Relaxed structures: amorphous Ge25Sn12Te63

A learned potential made each cell by melting and quenching, and DFT then relaxed it at 0 K.

A cell of the glass, with its volume free (Ge25Sn12Te63), relaxed in r2SCAN+rVV10:
100
Lattice="14.8455 0 0 0 14.8455 0 0 0 14.8455" pbc="T T T"
Te 14.816 12.638 0.119
Te 13.307 8.829 0.213
Sn 4.003 4.311 0.726
Te 9.273 7.515 0.717
Ge 4.734 0.518 0.782
Te 10.755 12.349 1.196
Sn 1.13 7.689 1.516
Ge 13.269 0.748 1.56
Te 6.537 11.288 1.582
Ge 11.885 6.849 1.847
Te 7.063 0.235 1.995
Sn 8.561 2.844 1.993
Ge 13.279 11.598 2.116
Sn 1.942 13.146 2.329
Te 2.946 1.282 2.497
Te 10.781 0.725 2.852
Te 14.09 2.956 2.951
Te 6.224 4.236 3.15
Te 5.003 8.235 3.131
Te 1.095 10.062 3.33
Te 10.325 4.956 3.496
Te 8.259 10.184 3.547
Te 3.065 6.334 3.603
Te 14.06 13.73 3.681
Te 14.283 6.205 3.808
Te 4.641 12.386 3.929
Ge 11.782 2.795 4.131
Sn 5.799 1.592 4.221
Te 11.852 9.841 4.291
Ge 14.206 8.655 4.744
Te 7.05 7.518 5.009
Ge 3.421 9.979 5.183
Ge 7.816 4.472 5.387
Ge 7.034 11.887 5.477
Ge 4.51 14.481 5.501
Te 10.785 13.356 5.657
Te 8.075 1.775 5.895
Te 11.923 6.159 5.908
Te 2.193 0.602 6.153
Sn 13.586 12.118 6.161
Te 2.621 7.514 6.445
Te 3.717 3.037 6.484
Te 1.998 11.994 6.716
Ge 10.912 9.554 6.819
Te 11.651 2.71 6.859
Te 5.754 5.688 6.859
Te 5.709 10.018 7.072
Ge 0.002 8.484 7.208
Te 9.304 11.61 7.345
Te 1.006 4.55 7.371
Te 9.703 7.302 7.36
Ge 11.566 0.165 7.631
Te 5.806 14.108 7.734
Ge 4.256 11.965 8.082
Te 13.78 6.258 8.246
Te 13.915 14.081 8.269
Te 12.894 10.039 8.452
Sn 8.356 4.312 8.558
Sn 14.485 2.415 8.794
Te 2.006 9.148 8.951
Ge 4.146 2.921 9.15
Te 10.02 14.812 9.705
Te 2.301 1.183 9.902
Te 6.594 2.282 9.883
Ge 11.067 12.276 9.85
Te 3.634 5.245 10.331
Te 7.677 6.623 10.407
Te 10.557 3.693 10.478
Ge 3.994 11.503 10.522
Te 8.981 10.676 10.771
Te 4.92 9.145 10.994
Te 0.65 7.846 11.097
Te 5.654 13.462 11.22
Te 1.58 12.169 11.328
Te 14.102 3.704 11.435
Te 11.622 7.889 11.426
Ge 9.925 5.924 11.582
Sn 6.086 4.653 11.913
Ge 13.772 0.987 12.013
Te 12.503 12.207 12.207
Ge 1.833 3.235 12.258
Ge 7.541 12.093 12.413
Sn 2.923 14.53 12.587
Sn 3.124 7.361 12.686
Ge 13.536 6.897 13.143
Te 8.65 14.308 13.156
Ge 0.479 10.392 13.416
Te 4.716 2.13 13.509
Sn 10.47 9.886 13.578
Ge 11.08 13.661 13.827
Te 0.848 1.238 13.945
Te 11.796 1.339 13.868
Te 8.172 3.443 14.014
Ge 9.77 5.505 14.008
Te 7.041 10.046 13.963
Te 5.515 6.488 14.175
Te 1.524 5.246 14.26
Te 2.791 9.499 14.603
Te 12.256 4.918 14.697
Te 4.089 12.969 14.835

A cell of the glass, with its volume free (Ge25Sn12Te63), relaxed in r2SCAN+rVV10:
100
Lattice="14.8614 0 0 0 14.8614 0 0 0 14.8614" pbc="T T T"
Te 6.26 12.936 0.155
Te 6.452 2.294 0.276
Te 2.271 9.448 0.376
Te 9.724 0.483 0.451
Ge 0.166 4.009 0.759
Sn 9.249 5.425 0.763
Ge 0.507 7.483 0.769
Te 6.153 8.856 0.753
Te 12.854 8.366 0.893
Te 2.431 2.264 1.198
Te 11.953 4.502 1.23
Ge 7.624 10.897 1.276
Sn 11.735 13.377 1.468
Te 13.71 0.823 1.816
Ge 4.762 0.916 1.925
Te 4.705 5.686 2.14
Te 9.309 8.04 2.216
Sn 7.022 3.919 2.635
Sn 1.39 14.269 2.6
Ge 2.1 10.591 2.749
Te 0.872 5.826 2.766
Te 4.125 12.173 2.911
Te 14.655 11.776 3.145
Ge 3.146 3.932 3.559
Ge 8.087 11.249 3.708
Te 9.905 2.523 3.755
Te 7.391 13.78 3.91
Ge 11.851 5.071 3.977
Te 13.15 7.662 4.301
Te 10.624 11.056 4.33
Te 5.209 2.112 4.366
Ge 10.645 8.427 4.415
Te 13.994 3.48 4.538
Te 2.599 8.866 4.641
Te 6.835 9.468 5.1
Te 11.3 0.43 5.159
Te 7.427 5.821 5.381
Ge 4.511 10.82 5.467
Te 1.469 0.691 5.562
Ge 9.017 3.769 5.911
Te 3.39 5.76 5.95
Sn 3.951 13.965 5.943
Sn 0.102 9.89 6.032
Sn 8.83 14.433 6.257
Sn 0.387 5.493 6.423
Ge 9.486 7.245 6.351
Te 12.768 12.961 6.892
Te 10.978 5.139 7.045
Te 13.226 2.291 7.223
Te 2.042 11.983 7.313
Ge 0.333 13.935 7.309
Te 7.826 1.946 7.43
Te 8.582 12.039 7.734
Te 4.302 3.883 7.786
Te 1.026 3.045 8.012
Te 0.858 8.159 8.338
Te 4.931 9.708 8.393
Te 4.806 0.286 8.472
Te 9.499 8.729 8.567
Te 12.938 8.696 8.631
Te 8.067 5.155 9.39
Ge 12.308 13.502 9.487
Te 12.101 1.329 9.823
Ge 5.993 12.038 9.849
Te 0.397 14.722 9.812
Ge 9.961 12.685 9.89
Te 3.928 5.653 9.971
Sn 2.523 10.132 10.017
Te 12.736 5.046 10.108
Ge 13.012 10.978 10.121
Ge 2.981 14.641 10.237
Ge 8.857 2.654 10.332
Te 0.603 4.74 10.284
Ge 10.045 6.725 10.44
Ge 5.887 8.194 10.601
Ge 6.143 4.833 11.162
Te 6.313 2.283 11.276
Te 10.662 10.579 11.295
Te 8.244 14.064 11.353
Te 3.743 12.446 11.475
Te 0.105 10.352 11.764
Te 7.042 10.35 11.841
Te 2.963 1.656 12.141
Te 3.563 8.329 12.063
Te 0.257 2.102 12.651
Te 9.879 3.801 12.793
Te 11.206 1.322 12.996
Sn 12.717 4.822 13.076
Te 12.282 7.804 13.061
Te 6.378 6.409 13.237
Te 9.231 7.33 13.174
Te 12.708 13.339 13.46
Te 0.981 5.822 13.689
Ge 5.026 10.446 13.671
Ge 8.614 13.339 13.9
Ge 14.619 0.086 14.31
Sn 4.235 4.155 14.51
Te 1.828 13.371 14.512
Sn 14.651 11.204 14.602
Te 9.822 11.107 14.703

A cell of the glass, with its volume free (Ge25Sn12Te63), relaxed in r2SCAN+rVV10:
100
Lattice="14.9834 0 0 0 14.9834 0 0 0 14.9834" pbc="T T T"
Ge 5.872 1.331 0.117
Ge 13.063 13.804 0.149
Te 14.028 1.232 0.307
Te 5.667 4.089 0.544
Te 9.166 12.985 0.487
Ge 11.152 10.64 0.562
Te 9.532 2.07 0.783
Sn 11.95 3.774 0.758
Te 12.806 8.168 1.035
Ge 2.841 10.666 1.219
Te 1.622 12.925 1.543
Te 1.275 8.636 1.636
Te 0.328 5.183 1.73
Ge 10.452 7.337 1.737
Ge 7.919 4.455 1.994
Te 9.009 9.578 2.046
Te 1.757 2.886 2.301
Te 4.384 0.762 2.424
Sn 4.211 7.541 2.382
Te 12.361 13.261 2.622
Te 4.878 10.265 2.759
Ge 4.34 3.499 2.965
Te 7.9 12.907 3.008
Sn 14.319 0.465 3.166
Sn 14.137 9.857 3.246
Te 6.808 6.717 3.349
Sn 10.152 0.247 3.59
Ge 6.486 0.006 3.832
Te 10.413 5.844 3.835
Te 12.241 2.462 4.044
Te 7.853 2.176 4.494
Te 11.067 10.185 4.608
Te 2.733 6.389 4.695
Te 14.098 7.385 4.925
Ge 11.533 7.706 5.293
Te 2.282 10.61 5.394
Sn 5.439 5.65 5.788
Te 4.206 2.554 5.915
Te 5.865 13.682 5.971
Te 1.524 14.241 6.03
Ge 13.202 1.792 6.372
Te 0.443 3.173 6.521
Te 13.379 14.155 6.473
Te 10.404 14.326 6.479
Ge 2.864 8.309 6.558
Sn 9.223 11.628 6.593
Ge 14.323 9.426 6.944
Sn 6.617 1.36 7.039
Te 5.439 8.343 7.228
Ge 2.298 1.433 7.547
Te 10.765 6.849 7.6
Ge 1.709 12.053 7.558
Te 7.671 4.451 7.868
Te 11.787 2.896 8.272
Te 3.547 4.506 8.374
Te 1.06 7.911 8.384
Ge 12.414 8.669 8.507
Ge 8.385 9.525 8.608
Sn 14.37 4.368 9.114
Te 10.778 10.721 9.068
Te 14.494 11.674 9.086
Te 3.535 11.609 9.421
Sn 5.846 6.311 9.481
Te 7.214 11.863 9.523
Te 5.122 1.376 9.777
Ge 7.336 2.84 9.933
Ge 9.055 0.992 10.041
Te 1.609 0.165 10.08
Ge 12.467 0.924 10.143
Te 13.476 7.746 10.717
Te 7.984 7.892 10.829
Te 9.747 5.706 10.899
Ge 1.371 11.341 10.916
Te 2.46 4.844 10.992
Te 14.788 2.103 11.162
Te 3.828 7.57 11.223
Te 10.747 2.495 11.618
Ge 4.31 2.99 11.738
Ge 8.732 12.497 11.689
Te 6.577 4.315 12.014
Te 5.092 10.196 12.024
Te 7.738 0.106 12.292
Te 12.788 10.855 12.3
Sn 4.21 13.957 12.262
Te 1.204 13.5 12.47
Te 1.141 9.28 12.586
Sn 11.559 6.986 12.839
Te 11.61 13.458 12.943
Te 13.194 4.403 12.964
Te 10.137 9.804 13.149
Ge 10.075 0.708 13.58
Te 3.455 1.486 13.755
Ge 7.323 11.899 13.843
Te 0.647 5.47 13.972
Ge 3.375 9.674 13.958
Te 4.026 7.126 14.48
Te 7.433 9.317 14.601
Te 14.636 11.673 14.767
Te 9.401 5.779 14.947
Te 5.173 13.011 14.852

A cell of the glass, with its volume free (Ge25Sn12Te63), relaxed in r2SCAN+rVV10:
100
Lattice="14.8715 0 0 0 14.8715 0 0 0 14.8715" pbc="T T T"
Te 0.834 11.639 0.033
Te 6.503 5.321 0.207
Te 7.973 11.417 0.49
Te 13.544 6.541 0.827
Te 5.484 0.993 1.046
Ge 12.29 11.018 1.033
Te 10.038 7.702 1.073
Te 9.905 0.55 1.4
Te 2.484 6.199 1.559
Ge 10.04 10.262 1.627
Te 13.495 2.638 1.723
Sn 3.539 9.3 1.719
Te 1.698 0.127 2.187
Te 4.235 12.119 2.34
Ge 0.217 12.87 2.345
Ge 7.596 0.799 2.513
Te 6.2 8.296 2.544
Ge 4.992 5.58 2.566
Te 12.476 13.18 2.599
Te 13.517 9.375 2.74
Ge 13.218 4.978 2.886
Sn 6.814 11.211 3.21
Te 3.279 3.254 3.678
Te 10.691 5.11 3.706
Te 7.47 3.133 3.784
Te 9.574 10.331 4.17
Ge 1.391 7.638 4.314
Te 0.719 11.258 4.422
Te 7.663 13.855 4.401
Te 12.629 1.092 4.618
Ge 5.307 2.216 5.006
Sn 12.583 11.192 5.02
Te 4.817 14.524 5.023
Te 14.466 5.671 5.06
Te 1.916 0.686 5.183
Te 3.759 6.851 5.434
Te 7.91 6.644 5.48
Ge 10.625 7.303 5.607
Te 5.715 10.632 5.926
Sn 11.549 3.428 5.975
Ge 3.083 4.41 6.087
Te 9.002 2.134 6.402
Te 1.589 13.069 6.437
Te 12.051 14.145 6.745
Ge 0.795 8.256 6.77
Ge 7.104 8.7 6.959
Te 13.229 9.04 7.249
Te 5.127 3.289 7.382
Sn 0.713 3.81 7.43
Te 11.088 5.816 7.924
Te 2.528 9.963 7.933
Sn 8.199 4.845 8.025
Te 9.273 9.787 7.958
Ge 14.193 0.203 8.251
Ge 4.931 12.428 8.295
Te 12.939 2.675 8.546
Te 7.505 13.857 8.486
Te 1.272 6.359 8.636
Te 5.563 7.282 8.6
Te 10.317 1.127 8.727
Te 11.539 12.044 9.219
Ge 0.737 11.502 9.459
Te 2.617 13.514 9.739
Te 1.702 2.284 9.812
Ge 10.147 8.016 9.911
Ge 8.978 11.963 10.084
Ge 13.942 6.095 10.246
Ge 3.62 8.793 10.211
Te 13.359 8.79 10.238
Te 7.701 6.795 10.437
Te 5.542 10.76 10.399
Te 8.57 2.595 10.602
Te 13.043 14.099 10.56
Ge 7.486 0.183 10.842
Te 4.97 4.808 11.029
Ge 2.595 3.953 11.559
Te 5.088 0.372 11.676
Te 1.571 10.365 11.818
Ge 3.617 12.155 11.85
Te 9.594 9.808 12.137
Te 1.134 6.094 12.246
Te 12.817 3.519 12.286
Ge 10.839 1.047 12.4
Te 14.553 1.25 12.41
Te 10.348 5.658 12.381
Te 9.057 13.696 12.432
Te 13.427 8.588 13.217
Sn 6.018 2.789 13.321
Sn 13.105 11.75 13.323
Ge 10.867 7.967 13.441
Sn 4.038 6.22 13.748
Te 4.366 9.189 13.781
Te 3.024 2.682 13.869
Te 2.173 14.15 14.166
Te 12.776 14.822 14.218
Sn 5.079 13.267 14.38
Te 9.497 2.571 14.454
Sn 7.188 8.481 14.619
Ge 11.855 4.132 14.749
Sn 0.575 4.512 14.786

A cell of the glass, with its volume free (Ge25Sn12Te63), relaxed in r2SCAN+rVV10:
100
Lattice="14.9263 0 0 0 14.9263 0 0 0 14.9263" pbc="T T T"
Te 10.521 6.784 0.21
Te 12.024 14.44 0.437
Te 5.499 3.266 0.504
Te 0.912 1.307 0.569
Te 3.19 9.082 0.83
Ge 7.901 2.361 1.15
Te 12.692 3.8 1.288
Ge 1.195 13.811 1.486
Ge 0.352 9.623 1.569
Te 12.935 11.421 1.651
Te 7.028 6.708 1.812
Te 7.299 14.78 1.876
Te 14.23 7.208 2.296
Sn 4.753 1.215 2.413
Ge 4.668 7.595 2.486
Te 8.683 10.385 2.456
Ge 13.819 1.623 2.603
Ge 6.081 11.381 2.635
Sn 11.757 8.848 2.703
Te 3.354 13.733 3.002
Te 3.233 5.567 3.228
Ge 14.703 12.644 3.184
Te 8.832 3.209 3.428
Ge 6.155 4.366 3.54
Te 1.06 2.919 3.604
Te 1.413 10.718 3.906
Te 10.507 14.183 4.157
Ge 7.736 8.003 4.281
Te 5.091 9.416 4.314
Ge 7.822 0.542 4.477
Te 10.364 6.632 4.518
Te 5.241 2.053 5.021
Sn 9.244 11.562 4.973
Te 6.544 12.791 4.957
Te 12.116 3.026 5.112
Te 12.132 10.351 5.156
Te 14.273 14.168 5.209
Sn 1.952 0.563 5.371
Ge 14.56 3.823 5.624
Te 6.547 5.893 5.801
Te 14.781 6.381 5.92
Sn 2.775 6.561 5.934
Ge 9.019 4.946 6.278
Ge 10.954 8.375 6.478
Ge 10.733 14.589 6.702
Te 0.186 9.837 6.802
Te 8.627 9.507 7.026
Te 3.042 13.035 7.262
Te 2.9 4.03 7.505
Te 8.337 0.316 7.571
Te 12.268 1.669 7.622
Te 0.511 2.433 7.705
Sn 12.299 6.516 8.105
Te 11.399 12.541 8.102
Te 4.631 8.652 8.184
Sn 2.538 10.434 8.22
Te 4.951 1.261 8.705
Te 9.283 6.425 8.748
Te 6.891 12.238 8.849
Te 13.498 9.083 9.173
Ge 4.699 13.658 9.211
Sn 14.768 12.8 9.282
Te 5.708 5.468 9.368
Te 1.56 5.986 9.479
Te 9.361 3.666 9.687
Ge 11.967 14.564 9.855
Te 9.333 0.47 10.263
Te 5.736 10.157 10.275
Te 1.206 0.222 10.641
Ge 7.067 3.89 10.943
Te 1.807 11.045 10.904
Ge 3.68 5.52 11.001
Ge 14.749 7.537 11.017
Ge 5.494 1.998 11.142
Ge 3.085 13.395 11.129
Sn 9.414 12.291 11.25
Te 12.809 5.798 11.368
Sn 0.082 3.886 11.52
Te 10.687 9.522 11.483
Te 12.808 12.583 11.582
Te 8.484 7.765 11.664
Te 12.613 2 12.08
Te 3.489 3.245 12.318
Te 4.049 7.648 12.422
Te 6.338 0.069 12.635
Ge 9.777 5.406 12.916
Te 7.069 11.674 13.072
Sn 14.367 14.608 13.191
Te 7.037 5.178 13.255
Te 14.709 8.848 13.375
Te 3.825 13.833 13.581
Te 9.336 2.564 13.878
Ge 2.01 7.489 13.981
Te 7.646 9.149 14.105
Te 9.641 13.144 14.129
Te 1.221 5.015 14.237
Te 1.206 12.287 14.31
Sn 10.524 9.775 14.5
Ge 11.765 1.995 14.568
Ge 13.434 6.35 14.682

A cell of the glass, with its volume free (Ge25Sn12Te63), relaxed in r2SCAN+rVV10:
100
Lattice="14.9714 0 0 0 14.9714 0 0 0 14.9714" pbc="T T T"
Te 5.512 4.464 0.133
Te 1.617 3.741 0.742
Te 4.94 11.884 0.684
Ge 1.242 8.617 0.847
Sn 0.604 11.375 0.854
Te 14.804 14.391 1.045
Ge 4.002 2.607 1.63
Te 3.684 7.805 1.566
Te 9.359 11.564 1.653
Sn 9.415 1.796 1.835
Te 10.492 7.117 1.794
Te 12.375 3.593 1.981
Te 6.93 0.154 2.23
Te 14.621 7.302 2.478
Te 3.273 14.614 2.527
Ge 9.349 9.154 2.974
Te 13.372 11.315 3.011
Sn 6.718 12.002 3.096
Te 2.839 11.888 3.214
Ge 1.919 5.905 3.284
Te 10.898 0.001 3.522
Ge 10.865 5.095 3.462
Te 6.78 8.919 3.458
Ge 13.055 1.59 3.682
Te 8.392 4.079 3.745
Te 4.65 4.166 3.748
Te 1.534 1.231 4
Sn 0.629 9.649 4.265
Ge 10.897 12.068 4.554
Ge 14.154 13.479 4.59
Ge 7.267 0.153 4.825
Te 3.261 7.93 4.825
Ge 2.848 3.107 5.284
Te 0.675 4.569 5.288
Te 10.504 9.352 5.299
Ge 8.352 2.253 5.702
Te 12.014 5.453 5.729
Ge 12.34 2.789 5.808
Te 1.346 12.333 5.824
Te 8.422 12.895 5.76
Te 4.911 14.732 5.98
Sn 7.481 9.786 6.131
Te 14.045 8.766 6.632
Te 4.831 10.786 6.748
Te 12.421 12.871 6.667
Te 10.361 1.899 7.331
Te 3.025 6.721 7.347
Te 7.089 7.119 7.262
Te 14.4 2.143 7.378
Sn 4.086 2.303 7.546
Te 6.818 3.117 7.667
Ge 14.342 11.224 7.832
Ge 5.968 13.033 7.857
Ge 0.952 8.026 8.373
Te 9.292 10.472 8.528
Te 2.381 0.474 8.816
Sn 4.799 8.743 8.911
Te 10.856 6.588 8.953
Ge 8.627 7.971 9.211
Te 1.998 10.149 9.425
Te 12.72 1.602 9.544
Te 8.284 14.197 9.499
Te 3.086 4.336 9.721
Te 14.741 6.387 10.047
Te 4.176 13.464 9.968
Te 12.602 10.395 10.081
Te 12.35 13.882 10.423
Ge 8.192 11.787 10.546
Ge 12.562 7.787 10.598
Sn 5.908 0.911 10.684
Te 5.049 6.054 10.932
Te 9.933 2.521 10.988
Te 7.12 4.014 10.977
Te 5.809 11.153 11.223
Te 0.611 12.964 11.544
Te 7.695 8.038 11.659
Sn 9.726 5.874 11.865
Ge 14.764 10.314 11.905
Te 3.383 2.401 12.033
Sn 9.756 14.679 12.04
Sn 3.211 8.978 12.274
Te 14.695 1.687 12.433
Te 9.862 11.527 12.549
Te 13.35 4.048 13.036
Te 11.935 7.424 13.089
Ge 11.025 2.825 13.335
Te 2.452 11.759 13.332
Sn 13.426 13.755 13.385
Te 7.091 0.541 13.458
Ge 7.169 3.184 13.499
Te 0.921 7.59 13.455
Ge 3.197 4.746 13.553
Te 3.359 0.3 14.01
Te 13.251 10.831 14.154
Ge 7.679 11.303 14.407
Te 11.202 0.508 14.596
Te 9.292 4.377 14.619
Ge 1.082 1.315 14.676
Ge 4.722 9.356 14.678
Te 7.241 8.625 14.811
